Relaxed structures: amorphous AlErO3 on GaN

The learned potential PET-MAD made the insulator by melting and quenching. DFT then relaxed each cell, the stacks only partly.

A periodic stack with two interfaces, and hydrogen caps where the channel is cut (Al23Er23Ga120H18N120O78), relaxed in r2SCAN:
382
Lattice="9.5674 5.5237 0 -9.5674 5.5237 0 0 0 45.9881" pbc="T T T"
Ga -3.161 5.552 0.016
Ga 1.587 8.282 0.047
Ga 6.358 5.533 0.108
Ga -1.608 8.283 0.086
Ga -0.055 0.032 0.188
N 3.185 1.838 0.598
N -3.218 1.877 0.614
N -0.023 1.902 0.577
N -4.778 4.637 0.598
N -1.59 4.625 0.645
N 1.612 4.603 0.609
N 4.764 4.587 0.627
N -0.008 7.346 0.621
N 3.224 7.401 0.575
N 7.944 4.597 0.729
N -3.207 7.377 0.66
N 1.57 10.138 0.671
Ga 3.186 1.843 2.558
Ga -3.193 1.858 2.573
Ga -0.002 1.87 2.566
Ga -7.968 4.602 2.612
Ga -4.784 4.604 2.566
Ga -1.59 4.607 2.581
Ga 1.598 4.602 2.555
Ga 4.773 4.595 2.581
Ga -3.2 7.365 2.6
Ga 0 7.354 2.586
Ga 3.204 7.368 2.556
Ga 7.965 4.598 2.65
N 0 0 3.237
N -4.784 2.762 3.237
N -1.595 2.762 3.237
N 1.595 2.762 3.237
N 4.784 2.762 3.237
N -6.378 5.524 3.237
N -3.189 5.524 3.237
N 0 5.524 3.237
N 3.189 5.524 3.237
N 6.378 5.524 3.237
N -1.595 8.286 3.237
N 1.595 8.286 3.237
Ga 0 0 5.194
Ga -4.784 2.762 5.194
Ga -1.595 2.762 5.194
Ga 1.595 2.762 5.194
Ga 4.784 2.762 5.194
Ga -6.378 5.524 5.194
Ga -3.189 5.524 5.194
Ga 0 5.524 5.194
Ga 3.189 5.524 5.194
Ga 6.378 5.524 5.194
Ga -1.595 8.286 5.194
Ga 1.595 8.286 5.194
N -3.189 1.841 5.835
N 0 1.841 5.835
N 3.189 1.841 5.835
N -7.973 4.603 5.835
N -4.784 4.603 5.835
N -1.595 4.603 5.835
N 1.595 4.603 5.835
N 4.784 4.603 5.835
N 7.973 4.603 5.835
N -3.189 7.365 5.835
N 0 7.365 5.835
N 3.189 7.365 5.835
Ga -3.189 1.841 7.792
Ga 0 1.841 7.792
Ga 3.189 1.841 7.792
Ga -7.973 4.603 7.792
Ga -4.784 4.603 7.792
Ga -1.595 4.603 7.792
Ga 1.595 4.603 7.792
Ga 4.784 4.603 7.792
Ga 7.973 4.603 7.792
Ga -3.189 7.365 7.792
Ga 0 7.365 7.792
Ga 3.189 7.365 7.792
N 0 0 8.432
N -4.784 2.762 8.432
N -1.595 2.762 8.432
N 1.595 2.762 8.432
N 4.784 2.762 8.432
N -6.378 5.524 8.432
N -3.189 5.524 8.432
N 0 5.524 8.432
N 3.189 5.524 8.432
N 6.378 5.524 8.432
N -1.595 8.286 8.432
N 1.595 8.286 8.432
Ga 0 0 10.389
Ga -4.784 2.762 10.389
Ga -1.595 2.762 10.389
Ga 1.595 2.762 10.389
Ga 4.784 2.762 10.389
Ga -6.378 5.524 10.389
Ga -3.189 5.524 10.389
Ga 0 5.524 10.389
Ga 3.189 5.524 10.389
Ga 6.378 5.524 10.389
Ga -1.595 8.286 10.389
Ga 1.595 8.286 10.389
N -3.189 1.841 11.029
N 0 1.841 11.029
N 3.189 1.841 11.029
N -7.973 4.603 11.029
N -4.784 4.603 11.029
N -1.595 4.603 11.029
N 1.595 4.603 11.029
N 4.784 4.603 11.029
N 7.973 4.603 11.029
N -3.189 7.365 11.029
N 0 7.365 11.029
N 3.189 7.365 11.029
H -3.189 1.841 12.049
H 0 1.841 12.049
H 3.189 1.841 12.049
H -7.973 4.603 12.049
H -1.595 4.603 12.049
H 4.784 4.603 12.049
H -3.189 7.365 12.049
H 0 7.365 12.049
H 3.189 7.365 12.049
H -3.189 1.841 16.009
H 0 1.841 16.009
H 3.189 1.841 16.009
H -7.973 4.603 16.009
H -1.595 4.603 16.009
H 4.784 4.603 16.009
H -3.189 7.365 16.009
H 0 7.365 16.009
H 3.189 7.365 16.009
N -3.189 1.841 17.029
N 0 1.841 17.029
N 3.189 1.841 17.029
N -7.973 4.603 17.029
N -4.784 4.603 17.029
N -1.595 4.603 17.029
N 1.595 4.603 17.029
N 4.784 4.603 17.029
N 7.973 4.603 17.029
N -3.189 7.365 17.029
N 0 7.365 17.029
N 3.189 7.365 17.029
Ga 0 0 17.669
Ga -4.784 2.762 17.669
Ga -1.595 2.762 17.669
Ga 1.595 2.762 17.669
Ga 4.784 2.762 17.669
Ga -6.378 5.524 17.669
Ga -3.189 5.524 17.669
Ga 0 5.524 17.669
Ga 3.189 5.524 17.669
Ga 6.378 5.524 17.669
Ga -1.595 8.286 17.669
Ga 1.595 8.286 17.669
N 0 0 19.626
N -4.784 2.762 19.626
N -1.595 2.762 19.626
N 1.595 2.762 19.626
N 4.784 2.762 19.626
N -6.378 5.524 19.626
N -3.189 5.524 19.626
N 0 5.524 19.626
N 3.189 5.524 19.626
N 6.378 5.524 19.626
N -1.595 8.286 19.626
N 1.595 8.286 19.626
Ga -3.189 1.841 20.266
Ga 0 1.841 20.266
Ga 3.189 1.841 20.266
Ga -7.973 4.603 20.266
Ga -4.784 4.603 20.266
Ga -1.595 4.603 20.266
Ga 1.595 4.603 20.266
Ga 4.784 4.603 20.266
Ga 7.973 4.603 20.266
Ga -3.189 7.365 20.266
Ga 0 7.365 20.266
Ga 3.189 7.365 20.266
N -3.189 1.841 22.223
N 0 1.841 22.223
N 3.189 1.841 22.223
N -7.973 4.603 22.223
N -4.784 4.603 22.223
N -1.595 4.603 22.223
N 1.595 4.603 22.223
N 4.784 4.603 22.223
N 7.973 4.603 22.223
N -3.189 7.365 22.223
N 0 7.365 22.223
N 3.189 7.365 22.223
Ga 0 0 22.863
Ga -4.784 2.762 22.863
Ga -1.595 2.762 22.863
Ga 1.595 2.762 22.863
Ga 4.784 2.762 22.863
Ga -6.378 5.524 22.863
Ga -3.189 5.524 22.863
Ga 0 5.524 22.863
Ga 3.189 5.524 22.863
Ga 6.378 5.524 22.863
Ga -1.595 8.286 22.863
Ga 1.595 8.286 22.863
N 0 0 24.82
N -4.784 2.762 24.82
N -1.595 2.762 24.82
N 1.595 2.762 24.82
N 4.784 2.762 24.82
N -6.378 5.524 24.82
N -3.189 5.524 24.82
N 0 5.524 24.82
N 3.189 5.524 24.82
N 6.378 5.524 24.82
N -1.595 8.286 24.82
N 1.595 8.286 24.82
Ga 4.774 4.597 25.447
Ga 7.977 4.611 25.436
Ga 3.188 7.368 25.448
Ga -3.174 1.862 25.47
Ga -0.003 1.853 25.515
Ga -4.781 4.609 25.462
Ga -1.592 4.595 25.509
Ga 1.588 4.586 25.513
Ga -6.377 7.359 25.505
Ga -3.184 7.356 25.456
Ga 0 7.355 25.463
Ga 1.592 10.125 25.462
N -3.159 1.888 27.423
N -4.762 4.606 27.399
N 4.755 4.585 27.411
N 7.956 4.64 27.374
N -3.149 7.344 27.401
N -0.005 7.339 27.416
N 3.184 7.36 27.391
N 1.574 10.099 27.408
N 0.008 1.858 27.479
N 1.591 4.541 27.51
N -1.581 4.582 27.471
N -6.327 7.317 27.487
Ga 6.354 5.574 27.91
Ga -4.779 2.791 28.017
Ga 3.164 5.519 28.03
Ga -4.728 8.261 28.043
Ga -1.579 8.307 27.974
Ga 1.596 8.262 28.021
Ga -0.001 0.023 28.052
Ga -6.371 5.427 28.092
Ga -3.171 5.495 28.095
Ga -0.017 5.497 28.144
Ga 1.631 2.672 28.23
Ga -1.574 2.775 28.27
O 6.02 5.556 29.79
O 4.724 8.171 29.83
O -1.524 8.798 29.812
O -6.445 5.051 29.895
O -3.165 5.503 29.933
O 3.122 5.863 29.922
O 1.305 8.095 29.919
O -4.173 8.299 29.88
O 0.05 10.931 29.901
O 1.793 2.204 30.007
O 0.116 5.596 29.994
O -1.466 2.832 30.099
Al 6.525 4.01 30.448
Al 4.705 6.56 30.488
Al 0.09 9.279 30.49
Al 1.539 6.414 30.621
Al -6.915 6.449 30.825
Al -3.743 6.845 30.89
Er -0.35 1.544 31.491
Er -1.512 4.786 31.602
O -5.306 6.591 31.625
Er -5.26 3.776 31.732
O -2.313 7.087 31.901
O 4.817 6.967 32.147
O 6.669 4.228 32.151
O -7.936 6.045 32.242
O -0.07 9.235 32.21
O 0.186 3.448 32.255
O 1.599 5.934 32.338
O -3.383 4.186 32.587
O 2.422 8.477 32.688
Al -1.647 8.554 32.655
Al 1.528 4.222 32.967
O -1.563 1.17 33.332
O 3.166 3.638 33.251
Al 1.691 10.033 33.262
Er 5.96 5.878 33.58
Er -5.921 7.044 33.714
Al 2.188 7.043 33.662
O -6.117 4.924 33.83
O -1.236 5.253 33.967
O -1.707 8.6 34.363
Er -3.252 4.785 34.623
O 3.474 6.277 34.629
O 1.398 4.48 34.725
O -4.014 6.789 34.696
Al 3.335 4.496 34.892
O 1.019 10.108 34.873
O 5.2 4.096 34.959
O 0.944 7.115 35
Al 0.022 5.534 35.13
Al -3.234 8.262 35.115
Er -1.046 1.626 35.387
O 2.535 1.574 35.545
O 6.321 6.647 35.612
O -4.809 3.842 35.997
Er -0.297 8.957 36.062
Er -6.705 4.909 36.169
O -2.197 3.344 36.374
Al -3.844 2.517 36.563
O 3.29 4.486 36.732
O 8.534 5.425 36.656
O -2.561 8.36 36.716
O -0.291 5.368 36.816
Er 2.433 6.634 36.94
Er 5.55 4.896 37.239
O 0.199 2.501 37.396
Er 2.392 2.495 37.386
O 1.526 8.65 37.4
O 4.573 7.081 37.593
Al -0.864 3.973 37.844
O -6.463 6.115 37.997
Al -2.908 7.664 38.276
Er -1.026 0.9 38.532
O 5.299 3.208 38.679
O -3.242 6.077 38.941
O -1.945 2.917 39.007
O 6.561 5.654 39.013
O 2.375 6.359 39.14
O -1.534 8.129 39.298
O -0.182 4.83 39.357
Er 1.192 8.707 39.608
O 0.172 10.615 39.65
Er -5.276 5.848 39.815
Er 4.391 7.249 39.866
O -6.215 3.722 40.004
Al 1.195 5.507 40.165
Er 6.483 3.97 40.492
Er -1.69 6.232 40.509
Al -1.994 2.763 40.756
O 0.48 6.959 40.989
O -6.167 7.271 41.047
Al -0.063 0.075 41.306
O -0.527 1.8 41.275
O -3.507 2.049 41.288
O 1.636 4.586 41.645
O 4.821 4.741 41.613
O -1.772 4.24 41.751
O -4.253 4.873 41.834
O -2.895 7.585 41.76
O 8.04 4.789 41.916
O 3.354 7.343 41.875
O 1.3 10.208 42.01
Er -6.002 3.949 42.348
Er 3.4 3.247 42.459
Er 0.033 3.494 42.908
Er 5.082 6.427 42.932
Er 1.605 6.531 42.937
Al -3.098 4.18 43.11
Al -3.184 7.368 43.447
Al 7.857 4.565 43.619
Al 1.295 10.115 43.751
O 1.716 2.754 44.022
O -4.522 3.077 43.955
O -1.813 3.132 44.084
O 0.161 5.382 44.089
O 3.314 5.634 44.088
O -3.035 5.716 44.133
O -4.677 8.101 44.07
O -6.708 5.237 44.159
O -1.879 8.417 44.207
O 1.485 8.402 44.157
O 6.549 5.503 44.265
O -0.207 10.779 44.31
Ga -4.762 2.838 45.846
Ga -1.652 2.813 45.898
Ga 1.627 2.773 45.858
Ga 4.774 2.755 45.922
Ga -6.389 5.529 45.948
Ga 0.003 5.493 45.912
Ga 3.195 5.526 45.92

A periodic stack with two interfaces, and hydrogen caps where the channel is cut (Al23Er23Ga120H18N120O78), relaxed in r2SCAN:
382
Lattice="9.5674 5.5237 0 -9.5674 5.5237 0 0 0 46.6463" pbc="T T T"
Ga 0.025 0.033 0.03
Ga -3.106 5.514 0.01
Ga -1.583 8.323 0.007
Ga -4.765 2.803 0.076
Ga 1.686 2.759 0.054
Ga -6.321 5.575 0.096
N -3.138 1.877 0.588
N -7.943 4.636 0.617
N -1.514 4.618 0.624
N 1.63 4.636 0.572
N 4.792 4.642 0.606
N 7.969 4.668 0.633
N -3.157 7.358 0.605
N 0.017 7.389 0.612
N 3.175 7.436 0.618
N 0.042 1.861 0.659
N -4.707 4.622 0.685
N -6.306 7.398 0.721
Ga -3.177 1.841 2.574
Ga 0.004 1.842 2.602
Ga 3.202 1.849 2.627
Ga -4.77 4.606 2.619
Ga -1.579 4.607 2.581
Ga 1.597 4.614 2.557
Ga 4.782 4.608 2.564
Ga 7.967 4.615 2.584
Ga -3.189 7.364 2.575
Ga 0.005 7.365 2.564
Ga 3.177 7.376 2.575
Ga 1.597 10.123 2.581
N 0 0 3.237
N -4.784 2.762 3.237
N -1.595 2.762 3.237
N 1.595 2.762 3.237
N 4.784 2.762 3.237
N -6.378 5.524 3.237
N -3.189 5.524 3.237
N 0 5.524 3.237
N 3.189 5.524 3.237
N 6.378 5.524 3.237
N -1.595 8.286 3.237
N 1.595 8.286 3.237
Ga 0 0 5.194
Ga -4.784 2.762 5.194
Ga -1.595 2.762 5.194
Ga 1.595 2.762 5.194
Ga 4.784 2.762 5.194
Ga -6.378 5.524 5.194
Ga -3.189 5.524 5.194
Ga 0 5.524 5.194
Ga 3.189 5.524 5.194
Ga 6.378 5.524 5.194
Ga -1.595 8.286 5.194
Ga 1.595 8.286 5.194
N -3.189 1.841 5.835
N 0 1.841 5.835
N 3.189 1.841 5.835
N -7.973 4.603 5.835
N -4.784 4.603 5.835
N -1.595 4.603 5.835
N 1.595 4.603 5.835
N 4.784 4.603 5.835
N 7.973 4.603 5.835
N -3.189 7.365 5.835
N 0 7.365 5.835
N 3.189 7.365 5.835
Ga -3.189 1.841 7.792
Ga 0 1.841 7.792
Ga 3.189 1.841 7.792
Ga -7.973 4.603 7.792
Ga -4.784 4.603 7.792
Ga -1.595 4.603 7.792
Ga 1.595 4.603 7.792
Ga 4.784 4.603 7.792
Ga 7.973 4.603 7.792
Ga -3.189 7.365 7.792
Ga 0 7.365 7.792
Ga 3.189 7.365 7.792
N 0 0 8.432
N -4.784 2.762 8.432
N -1.595 2.762 8.432
N 1.595 2.762 8.432
N 4.784 2.762 8.432
N -6.378 5.524 8.432
N -3.189 5.524 8.432
N 0 5.524 8.432
N 3.189 5.524 8.432
N 6.378 5.524 8.432
N -1.595 8.286 8.432
N 1.595 8.286 8.432
Ga 0 0 10.389
Ga -4.784 2.762 10.389
Ga -1.595 2.762 10.389
Ga 1.595 2.762 10.389
Ga 4.784 2.762 10.389
Ga -6.378 5.524 10.389
Ga -3.189 5.524 10.389
Ga 0 5.524 10.389
Ga 3.189 5.524 10.389
Ga 6.378 5.524 10.389
Ga -1.595 8.286 10.389
Ga 1.595 8.286 10.389
N -3.189 1.841 11.029
N 0 1.841 11.029
N 3.189 1.841 11.029
N -7.973 4.603 11.029
N -4.784 4.603 11.029
N -1.595 4.603 11.029
N 1.595 4.603 11.029
N 4.784 4.603 11.029
N 7.973 4.603 11.029
N -3.189 7.365 11.029
N 0 7.365 11.029
N 3.189 7.365 11.029
H -3.189 1.841 12.049
H 0 1.841 12.049
H 3.189 1.841 12.049
H -7.973 4.603 12.049
H -1.595 4.603 12.049
H 4.784 4.603 12.049
H -3.189 7.365 12.049
H 0 7.365 12.049
H 3.189 7.365 12.049
H -3.189 1.841 16.009
H 0 1.841 16.009
H 3.189 1.841 16.009
H -7.973 4.603 16.009
H -1.595 4.603 16.009
H 4.784 4.603 16.009
H -3.189 7.365 16.009
H 0 7.365 16.009
H 3.189 7.365 16.009
N -3.189 1.841 17.029
N 0 1.841 17.029
N 3.189 1.841 17.029
N -7.973 4.603 17.029
N -4.784 4.603 17.029
N -1.595 4.603 17.029
N 1.595 4.603 17.029
N 4.784 4.603 17.029
N 7.973 4.603 17.029
N -3.189 7.365 17.029
N 0 7.365 17.029
N 3.189 7.365 17.029
Ga 0 0 17.669
Ga -4.784 2.762 17.669
Ga -1.595 2.762 17.669
Ga 1.595 2.762 17.669
Ga 4.784 2.762 17.669
Ga -6.378 5.524 17.669
Ga -3.189 5.524 17.669
Ga 0 5.524 17.669
Ga 3.189 5.524 17.669
Ga 6.378 5.524 17.669
Ga -1.595 8.286 17.669
Ga 1.595 8.286 17.669
N 0 0 19.626
N -4.784 2.762 19.626
N -1.595 2.762 19.626
N 1.595 2.762 19.626
N 4.784 2.762 19.626
N -6.378 5.524 19.626
N -3.189 5.524 19.626
N 0 5.524 19.626
N 3.189 5.524 19.626
N 6.378 5.524 19.626
N -1.595 8.286 19.626
N 1.595 8.286 19.626
Ga -3.189 1.841 20.266
Ga 0 1.841 20.266
Ga 3.189 1.841 20.266
Ga -7.973 4.603 20.266
Ga -4.784 4.603 20.266
Ga -1.595 4.603 20.266
Ga 1.595 4.603 20.266
Ga 4.784 4.603 20.266
Ga 7.973 4.603 20.266
Ga -3.189 7.365 20.266
Ga 0 7.365 20.266
Ga 3.189 7.365 20.266
N -3.189 1.841 22.223
N 0 1.841 22.223
N 3.189 1.841 22.223
N -7.973 4.603 22.223
N -4.784 4.603 22.223
N -1.595 4.603 22.223
N 1.595 4.603 22.223
N 4.784 4.603 22.223
N 7.973 4.603 22.223
N -3.189 7.365 22.223
N 0 7.365 22.223
N 3.189 7.365 22.223
Ga 0 0 22.863
Ga -4.784 2.762 22.863
Ga -1.595 2.762 22.863
Ga 1.595 2.762 22.863
Ga 4.784 2.762 22.863
Ga -6.378 5.524 22.863
Ga -3.189 5.524 22.863
Ga 0 5.524 22.863
Ga 3.189 5.524 22.863
Ga 6.378 5.524 22.863
Ga -1.595 8.286 22.863
Ga 1.595 8.286 22.863
N 0 0 24.82
N -4.784 2.762 24.82
N -1.595 2.762 24.82
N 1.595 2.762 24.82
N 4.784 2.762 24.82
N -6.378 5.524 24.82
N -3.189 5.524 24.82
N 0 5.524 24.82
N 3.189 5.524 24.82
N 6.378 5.524 24.82
N -1.595 8.286 24.82
N 1.595 8.286 24.82
Ga 4.78 4.605 25.444
Ga -3.184 1.839 25.467
Ga -0.007 1.84 25.526
Ga 3.167 1.836 25.483
Ga -4.788 4.611 25.489
Ga -1.598 4.597 25.496
Ga 1.597 4.589 25.465
Ga -3.199 7.358 25.473
Ga 0.002 7.359 25.46
Ga 3.177 7.359 25.451
Ga -1.589 10.127 25.456
Ga 1.585 10.129 25.477
N 3.099 1.806 27.416
N 1.601 4.545 27.418
N 4.757 4.603 27.374
N -3.238 7.338 27.437
N -0.019 7.323 27.406
N 3.126 7.327 27.397
N 6.352 7.337 27.414
N -1.604 10.096 27.398
N 1.533 10.112 27.426
N -0.061 1.817 27.533
N -4.815 4.59 27.468
N -1.608 4.583 27.462
Ga 4.706 2.749 28.017
Ga 0.031 5.475 28.043
Ga 3.174 5.478 28.009
Ga 6.353 5.487 28.015
Ga -1.62 8.244 27.984
Ga 4.737 8.237 27.97
Ga -6.449 5.504 28.115
Ga -3.211 5.506 28.127
Ga 1.537 8.286 28.06
Ga -0.041 11.004 28.12
Ga 1.548 2.738 28.188
Ga -1.68 2.755 28.184
O 4.299 2.929 29.742
O 6.444 5.144 29.815
O 4.562 8.016 29.806
O -6.669 5.546 29.917
O 0.291 5.5 29.879
O -1.484 8.255 29.854
O 1.737 8.326 29.893
O -1.954 2.706 30.029
O -3.06 5.459 29.993
O 3.058 5.598 29.986
O 1.184 2.98 30.053
O 9.261 5.379 30.067
Al 3.065 7.328 30.442
Al -1.708 9.878 30.532
Al 1.665 4.641 30.824
Er -1.346 6.37 30.918
Er -0.405 1.779 31.136
Er -3.814 3.686 31.122
Er 4.957 4.392 31.281
Er -5.894 7.086 31.297
Er -7.337 4.313 31.62
O 2.855 3.649 31.956
O 3.071 7.812 32.097
O -4.116 7.927 32.063
O 7.312 4.278 32.172
O -5.336 4.964 32.185
O 1.226 5.481 32.414
O 1.769 1.082 32.459
O -0.812 4.127 32.726
O -1.517 7.225 32.877
O -3.561 3.036 33.114
O 4.927 5.551 33.135
Al -2.805 8.368 33.079
O -0.952 1.698 33.24
Er 1.225 3.23 33.367
Er 2.953 6.278 33.655
Al -1.973 3.253 33.793
O -7.486 4.389 33.998
Er -0.467 5.891 34.069
Al -7.414 6.116 34.171
Er -4.784 4.42 34.371
Al 5.837 5.094 34.546
O -2.595 4.955 34.605
O 1.11 7.221 34.606
O -3.597 8.831 34.599
O -5.827 6.559 34.761
O 2.204 4.317 34.936
Al -0.766 1.231 35.028
O 0.989 1.555 35.004
O 7.406 5.593 35.198
O 3.63 7.979 35.151
Al 1.95 8.606 35.163
O -1.497 2.776 35.483
Er 4.133 2.93 35.821
O 4.638 5.252 35.864
O -0.159 5.374 36.272
Al 1.535 4.877 36.486
Er -2.273 4.46 36.71
O 1.299 9.069 36.689
O -4.496 4.181 36.774
O -0.396 0.349 37.03
Al 7.511 5.222 36.959
Er 4.264 7.01 37.038
O 2.207 6.287 37.34
O -1.931 9.045 37.387
Er 0.023 7.297 37.596
O -4.608 7.533 37.581
O 1.852 3.645 37.674
O 6.376 6.347 37.758
Al 0.893 10.335 37.805
O -2.038 6.353 37.969
O -7.549 6.096 38.172
Al -2.977 7.845 38.171
Er -5.361 5.475 38.302
Er 0.472 2.139 38.416
O -1.688 3.227 38.487
Al -2.453 1.72 39.106
O 0.513 9.163 39.177
O 0.186 6.298 39.438
Er 2.025 5.125 39.562
O -1.068 0.779 39.651
O -6.405 4.183 39.762
O -3.732 5.037 39.777
O -2.931 8.468 39.831
Er -1.503 5.001 39.898
O 3.131 7.074 39.931
O 4.151 4.703 39.961
O 0.417 3.552 40.077
O 5.815 7.507 40.225
Al 1.946 8.454 40.179
Er -1.279 9.895 40.532
Al 5.288 3.637 40.732
Al 4.674 6.248 40.83
Er -4.825 3.752 41.045
O 6.138 5.025 41.491
Al 0.519 3.665 41.822
O 1.413 8.257 41.81
O 1.692 4.966 41.903
O -4.726 8.261 42.139
O -1.117 4.382 42.259
O 4.235 6.965 42.444
O 0.862 2.123 42.572
O -1.093 9.621 42.594
O -4.968 5.131 42.66
Er 1.729 6.688 43.184
Er 6.337 3.883 43.486
Er -6.049 7.228 43.493
Al -1.337 4.545 44.018
Al 4.698 6.758 44.111
Al -0.191 9.436 44.072
Al 0.303 1.794 44.179
Al -4.623 4.592 44.245
O -0.047 5.573 44.664
O 6.024 5.724 44.699
O 1.173 8.464 44.7
O 0.006 0.1 44.759
O 4.85 2.799 44.783
O -4.722 2.888 44.806
O -1.053 2.879 44.754
O -2.942 5.035 44.765
O 3.223 6.043 44.784
O 1.812 2.305 44.938
O -1.629 8.704 44.874
O -5.852 5.594 44.988
Ga 0.05 5.573 46.531
Ga 1.571 8.34 46.523
Ga -1.514 2.788 46.629
Ga 4.81 2.778 46.605
Ga 3.207 5.587 46.583
Ga 6.371 5.561 46.569
